Relaxed structures: Pnma NiSi(111) on Pnma TiB(001)

3 cells of NiSi(111) on 6 of TiB(001), with [1-10] along [010]; the film is strained by +1.0% and −3.0% in the plane and +1.0% along its normal. The learned potential PET-MAD placed the film on the substrate, for up to three pairs of terminations. DFT then relaxed up to 6 Å on each side of the interface, with the rest of the substrate held and the rest of the film rigid, and the same atoms of each slab alone.

The interface (B72Ni60Si60Ti72), relaxed in r2SCAN+rVV10:
264
Lattice="6.0944 0 0 0 18.302 0 0 0 38.4" pbc="T T F"
Ti 2.283 4.271 6.628
Ti 5.33 4.271 6.628
Ti 2.283 10.371 6.628
Ti 5.33 10.371 6.628
Ti 2.283 16.472 6.628
Ti 5.33 16.472 6.628
B 0.761 5.835 6.906
B 3.808 5.835 6.906
B 0.761 11.936 6.906
B 3.808 11.936 6.906
B 0.761 18.036 6.906
B 3.808 18.036 6.906
B 2.284 0.202 7.58
B 5.332 0.202 7.58
B 2.284 6.303 7.58
B 5.332 6.303 7.58
B 2.284 12.403 7.58
B 5.332 12.403 7.58
Ti 0.761 1.95 7.739
Ti 3.808 1.95 7.739
Ti 0.761 8.051 7.739
Ti 3.808 8.051 7.739
Ti 0.761 14.152 7.739
Ti 3.808 14.152 7.739
B 2.284 3.222 9
B 5.331 3.222 9
Ti 0.76 4.994 8.955
Ti 3.807 4.994 8.955
B 2.284 9.323 9
B 5.331 9.323 9
Ti 0.76 11.095 8.955
Ti 3.807 11.095 8.955
B 2.284 15.424 9
B 5.331 15.424 9
Ti 0.76 17.195 8.955
Ti 3.807 17.195 8.955
B 0.761 2.857 9.908
B 3.808 2.857 9.908
B 0.761 8.957 9.908
B 3.808 8.957 9.908
B 0.761 15.058 9.908
B 3.808 15.058 9.908
Ti 2.285 1.078 10.02
Ti 5.332 1.078 10.02
Ti 2.285 7.179 10.02
Ti 5.332 7.179 10.02
Ti 2.285 13.28 10.02
Ti 5.332 13.28 10.02
Ti 2.286 4.133 11.185
Ti 5.333 4.133 11.185
Ti 2.286 10.234 11.185
Ti 5.333 10.234 11.185
Ti 2.286 16.335 11.185
Ti 5.333 16.335 11.185
B 0.762 5.918 11.292
B 3.81 5.918 11.292
B 0.762 12.019 11.292
B 3.81 12.019 11.292
B 0.762 18.12 11.292
B 3.81 18.12 11.292
B 2.285 0.184 12.191
B 5.333 0.184 12.191
B 2.285 6.285 12.191
B 5.333 6.285 12.191
B 2.285 12.385 12.191
B 5.333 12.385 12.191
Ti 0.762 1.967 12.293
Ti 3.809 1.967 12.293
Ti 0.762 8.068 12.293
Ti 3.809 8.068 12.293
Ti 0.762 14.168 12.293
Ti 3.809 14.168 12.293
Ti 0.762 5.018 13.456
Ti 3.809 5.018 13.456
Ti 0.762 11.118 13.456
Ti 3.809 11.118 13.456
Ti 0.762 17.219 13.456
Ti 3.809 17.219 13.456
B 2.285 3.234 13.558
B 5.333 3.234 13.558
B 2.285 9.335 13.558
B 5.333 9.335 13.558
B 2.285 15.435 13.558
B 5.333 15.435 13.558
B 0.765 2.862 14.46
B 3.81 2.864 14.46
B 0.76 8.965 14.459
B 3.809 8.966 14.458
B 0.762 15.072 14.47
B 3.809 15.073 14.47
Ti 2.292 1.085 14.572
Ti 5.338 1.083 14.575
Ti 2.285 7.19 14.561
Ti 5.326 7.19 14.555
Ti 2.286 13.303 14.572
Ti 5.335 13.302 14.571
Ti 2.288 4.147 15.721
Ti 5.327 4.137 15.722
Ti 2.289 10.235 15.716
Ti 5.337 10.237 15.716
B 0.756 5.924 15.795
B 3.799 5.911 15.846
B 0.766 12.037 15.826
B 3.814 12.038 15.801
Ti 2.284 16.321 15.754
Ti 5.338 16.324 15.766
B 0.771 18.116 15.85
B 3.817 18.116 15.843
B 2.281 6.276 16.73
B 5.311 6.294 16.707
B 2.288 12.381 16.717
B 5.345 12.379 16.738
B 2.3 0.182 16.759
B 5.345 0.167 16.758
Ti 0.776 1.974 16.823
Ti 3.844 1.969 16.819
Ti 0.769 8.036 16.816
Ti 3.783 8.06 16.828
Ti 3.802 14.137 16.899
Ti 0.745 14.153 16.892
Ti 0.696 5.061 17.912
Ti 0.813 11.101 17.946
Ti 3.827 11.119 17.883
B 5.374 3.221 18.026
B 2.305 3.302 18.025
B 5.341 9.304 17.974
Ti 3.795 17.204 17.991
Ti 0.797 17.254 18.024
Ti 3.849 5.047 18.101
B 2.284 9.33 18.066
B 2.258 15.395 18.146
B 5.299 15.423 18.183
B 3.858 2.896 18.821
B 0.816 2.941 18.883
B 0.773 8.927 18.875
B 3.798 9.052 18.888
B 3.764 15.025 18.974
B 0.72 15.08 18.986
Ti 2.338 1.178 19.064
Ti 5.284 7.304 19.12
Ti 5.358 1.158 19.237
Ti 2.313 7.206 19.173
Ti 5.365 13.194 19.265
Ti 2.182 13.307 19.298
Ni 1.787 4.551 19.956
Ni 5.455 9.962 19.96
Ni 5.514 16.589 20.027
Ni 3.232 10.878 20.158
Ni 2.199 15.981 20.282
Si 5.664 5.074 20.406
Si 1.116 11.25 20.528
Si 3.649 17.685 20.531
Ni 3.846 3.511 20.778
Si 1.055 18.044 20.949
Si 1.28 2.629 20.952
Si 0.89 8.366 21.006
Si 3.531 8.781 20.999
Si 3.743 14.244 21.04
Si 3.223 5.676 21.227
Si 0.282 14.967 21.171
Si 4.902 11.644 21.436
Ni 2.878 1.191 21.534
Ni 4.892 7.119 21.497
Si 5.094 1.974 21.56
Ni 0.562 12.943 21.734
Ni 1.05 6.194 22
Ni 2.911 12.342 22.14
Ni 5.144 18.213 22.207
Ni 4.143 15.976 22.33
Ni 6.092 3.778 22.438
Ni 2.002 9.876 22.351
Si 1.899 16.113 22.975
Si 3.829 3.94 23.132
Si 5.906 9.978 23.151
Ni 2.063 2.509 23.437
Ni 4.085 8.582 23.405
Ni 0.082 14.695 23.446
Si 1.825 7.895 23.526
Ni 1.243 18.258 23.529
Si 3.476 0.729 23.64
Ni 3.234 6.132 23.584
Si 5.535 6.8 23.602
Si 3.869 14.029 23.56
Si 5.984 1.779 23.724
Ni 5.206 12.178 23.691
Si 1.445 12.941 23.731
Si 1.443 4.713 23.922
Si 3.441 10.746 23.931
Si 5.561 16.825 23.979
Ni 5.26 4.842 24.697
Ni 1.202 10.923 24.713
Ni 3.229 17.053 24.671
Ni 4.191 2.452 25.004
Ni 0.138 8.532 24.977
Ni 2.188 14.679 24.971
Si 1.948 2.688 25.687
Si 3.98 8.788 25.687
Si 6.011 14.889 25.687
Ni 0.173 1.229 25.907
Ni 2.204 7.33 25.907
Ni 4.236 13.43 25.907
Si 3.991 0.483 26.118
Si 3.576 5.582 26.059
Si 6.023 6.583 26.118
Si 5.608 11.683 26.059
Si 1.96 12.684 26.118
Si 1.545 17.783 26.059
Ni 1.299 4.834 26.27
Ni 3.33 10.935 26.27
Ni 5.362 17.036 26.27
Si 5.617 3.376 26.488
Si 1.554 9.477 26.488
Si 3.586 15.577 26.488
Ni 3.375 3.606 27.186
Ni 5.407 9.707 27.186
Ni 1.344 15.807 27.186
Ni 2.293 1.194 27.461
Ni 4.325 7.294 27.461
Ni 0.262 13.395 27.461
Si 0.041 1.419 28.195
Si 2.072 7.519 28.195
Si 4.104 13.62 28.195
Ni 0.3 6.053 28.394
Ni 2.331 12.153 28.394
Ni 4.362 18.254 28.394
Si 1.667 4.282 28.563
Si 4.13 5.335 28.614
Si 3.699 10.382 28.563
Si 0.067 11.435 28.614
Si 5.73 16.483 28.563
Si 2.098 17.536 28.614
Ni 5.484 3.561 28.792
Ni 1.421 9.662 28.792
Ni 3.453 15.762 28.792
Si 3.699 2.104 28.977
Si 5.731 8.205 28.977
Si 1.668 14.305 28.977
Ni 1.455 2.339 29.718
Ni 3.486 8.44 29.718
Ni 5.518 14.54 29.718
Ni 2.436 6.006 29.926
Ni 4.467 12.107 29.926
Ni 0.405 18.208 29.926
Si 4.277 0.127 30.758
Si 0.215 6.227 30.758
Si 2.246 12.328 30.758
Ni 4.457 4.867 30.872
Ni 0.394 10.968 30.872
Ni 2.426 17.069 30.872
Ni 3.754 2.393 31.179
Si 2.237 4.08 31.153
Ni 5.785 8.493 31.179
Si 4.268 10.181 31.153
Ni 1.722 14.594 31.179
Si 0.205 16.282 31.153
Si 6.011 3.363 31.266
Si 1.948 9.464 31.266
Si 3.98 15.564 31.266
Si 2.004 0.903 31.503
Si 4.036 7.003 31.503
Si 6.067 13.104 31.503
Ni 5.924 1.259 31.823
Ni 1.861 7.359 31.823
Ni 3.892 13.46 31.823
